Relaxed structures: Im-3m K(110) on P63/mmc InSe(0001)

8 cells of K(110) on 11 of InSe(0001), with [001] along [5-4-10]; the film is strained by +1.7% and −4.6% in the plane and −0.1% along its normal. The learned potential PET-MAD placed the film on the substrate, for up to three pairs of terminations. DFT then relaxed up to 6 Å on each side of the interface, with the rest of the substrate held and the rest of the film rigid, and the same atoms of each slab alone.

The interface (In66K32Se66), relaxed in r2SCAN+rVV10:
164
Lattice="-2.0128 10.4589 0 -14.0897 -3.4863 0 0 0 50.4" pbc="T T F"
Se -14.083 -1.156 7.153
Se -10.058 -1.156 7.153
Se -6.032 -1.156 7.153
Se -12.07 2.33 7.153
Se -8.045 2.33 7.153
Se -4.019 2.33 7.153
Se -14.083 5.816 7.153
Se -10.058 5.816 7.153
Se -6.032 5.816 7.153
Se -2.006 5.816 7.153
Se -4.019 9.303 7.153
In -12.071 -2.317 8.422
In -14.084 1.17 8.422
In -10.058 1.17 8.422
In -6.033 1.17 8.422
In -2.007 1.17 8.422
In -12.071 4.656 8.422
In -8.045 4.656 8.422
In -4.02 4.656 8.422
In -10.058 8.142 8.422
In -6.033 8.142 8.422
In -2.007 8.142 8.422
In -12.077 -2.324 11.22
In -14.09 1.162 11.22
In -10.064 1.162 11.22
In -6.038 1.162 11.22
In -2.013 1.162 11.22
In -12.077 4.648 11.22
In -8.051 4.648 11.22
In -4.026 4.648 11.22
In -10.064 8.135 11.22
In -6.038 8.135 11.22
In -2.013 8.135 11.22
Se -14.09 -1.162 12.488
Se -10.064 -1.162 12.488
Se -6.038 -1.162 12.488
Se -12.077 2.324 12.488
Se -8.051 2.324 12.488
Se -4.026 2.324 12.488
Se -14.09 5.811 12.488
Se -10.064 5.811 12.488
Se -6.038 5.81 12.488
Se -2.013 5.811 12.488
Se -4.026 9.297 12.488
Se -12.077 -2.324 15.617
Se -14.09 1.162 15.617
Se -10.064 1.162 15.617
Se -6.038 1.162 15.617
Se -2.013 1.162 15.617
Se -12.077 4.648 15.617
Se -8.051 4.648 15.617
Se -4.026 4.648 15.617
Se -10.064 8.135 15.617
Se -6.038 8.135 15.617
Se -2.013 8.135 15.617
In -14.09 -1.162 16.884
In -10.064 -1.162 16.884
In -6.038 -1.162 16.884
In -12.077 2.324 16.884
In -8.051 2.324 16.884
In -4.026 2.324 16.884
In -14.09 5.811 16.884
In -10.064 5.811 16.884
In -6.038 5.81 16.884
In -2.013 5.811 16.884
In -4.026 9.297 16.884
In -14.09 -1.162 19.675
In -10.064 -1.162 19.675
In -6.038 -1.162 19.675
In -12.077 2.324 19.675
In -8.051 2.324 19.675
In -4.026 2.324 19.675
In -14.09 5.811 19.675
In -10.064 5.811 19.675
In -6.038 5.81 19.675
In -2.013 5.811 19.675
In -4.026 9.297 19.675
Se -12.077 -2.324 20.943
Se -14.09 1.162 20.943
Se -10.064 1.162 20.943
Se -6.038 1.162 20.943
Se -2.013 1.162 20.943
Se -12.077 4.648 20.943
Se -8.051 4.648 20.943
Se -4.026 4.648 20.943
Se -10.064 8.135 20.943
Se -6.038 8.135 20.943
Se -2.013 8.135 20.943
Se -14.09 -1.162 24.072
Se -10.064 -1.162 24.072
Se -6.038 -1.162 24.072
Se -12.077 2.324 24.072
Se -8.051 2.324 24.072
Se -4.026 2.324 24.072
Se -14.09 5.811 24.072
Se -10.064 5.811 24.072
Se -6.038 5.81 24.072
Se -2.013 5.811 24.072
Se -4.026 9.297 24.072
In -10.09 1.144 25.294
In -6.012 1.179 25.281
In -12.11 4.633 25.287
In -8.049 4.648 25.277
In -3.994 4.636 25.285
In -2.005 8.131 25.293
In -10.092 8.15 25.282
In -6.01 8.153 25.276
In -12.116 -2.317 25.525
In -14.097 1.147 25.454
In -1.983 1.163 25.501
In -10.128 1.052 28.102
In -6.002 1.246 28.07
In -12.068 4.597 28.072
In -3.908 4.6 28.084
In -8.024 4.664 28.071
In -1.938 8.115 28.089
In -10.064 8.203 28.064
In -5.953 8.21 28.058
In -13.977 0.546 28.24
In -1.486 1.47 28.349
In -12.592 -2.162 28.421
Se -1.925 5.762 29.337
Se -10.023 -1.241 29.439
Se -5.989 -1.092 29.374
Se -11.989 2.332 29.421
Se -8.092 2.345 29.414
Se -4.044 2.312 29.419
Se -5.994 5.819 29.369
Se -9.99 5.878 29.375
Se -4.004 9.285 29.382
Se -14.002 5.598 29.48
K -13.975 1.01 31.653
K -5.858 3.515 31.735
K -7.829 7.227 31.742
K -8.288 0.052 31.754
K -3.058 7.412 31.836
K -11.892 -2.912 31.932
K -2.35 0.821 31.932
K -10.623 3.923 31.851
Se -2.151 9.805 33.729
K -14.414 4.254 35.333
K -13.613 -1.794 35.703
K -6.187 0.445 35.707
K -10.7 1.666 35.727
K -3.104 4.009 35.671
K -11.099 7.386 35.663
K -4.415 8.801 35.68
K -7.429 5.127 35.758
K -9.9 -0.669 39.545
K -13.926 1.074 39.545
K -2.855 1.074 39.545
K -6.881 2.817 39.545
K -10.907 4.56 39.545
K -14.932 6.303 39.545
K -3.862 6.303 39.545
K -7.888 8.046 39.545
K -13.422 -1.542 43.284
K -6.377 0.201 43.284
K -10.402 1.944 43.284
K -14.428 3.687 43.284
K -3.357 3.687 43.284
K -7.383 5.43 43.284
K -11.409 7.173 43.284
K -4.364 8.917 43.284

The strained slab of Im-3m K(110) alone (K32), relaxed in r2SCAN+rVV10:
32
Lattice="-2.0128 10.4589 0 -14.0897 -3.4863 0 0 0 25.6" pbc="T T F"
K -9.497 -0.661 7.208
K -13.605 0.915 7.238
K -2.541 0.91 7.238
K -6.484 2.85 7.202
K -10.597 4.401 7.241
K -14.538 6.305 7.222
K -3.452 6.314 7.206
K -7.557 7.875 7.23
K -6.284 0.103 10.928
K -14.333 3.591 10.936
K -3.26 3.596 10.93
K -11.318 7.066 10.931
K -13.346 -1.671 10.967
K -10.332 1.81 10.961
K -7.31 5.294 10.968
K -4.288 8.787 10.968
K -9.822 -0.78 14.659
K -13.847 0.963 14.659
K -2.777 0.963 14.659
K -6.803 2.706 14.659
K -10.828 4.449 14.659
K -14.854 6.192 14.659
K -3.783 6.192 14.659
K -7.809 7.935 14.659
K -13.343 -1.653 18.398
K -6.298 0.09 18.398
K -10.324 1.833 18.398
K -14.349 3.576 18.398
K -3.279 3.576 18.398
K -7.305 5.319 18.398
K -11.33 7.062 18.398
K -4.285 8.806 18.398
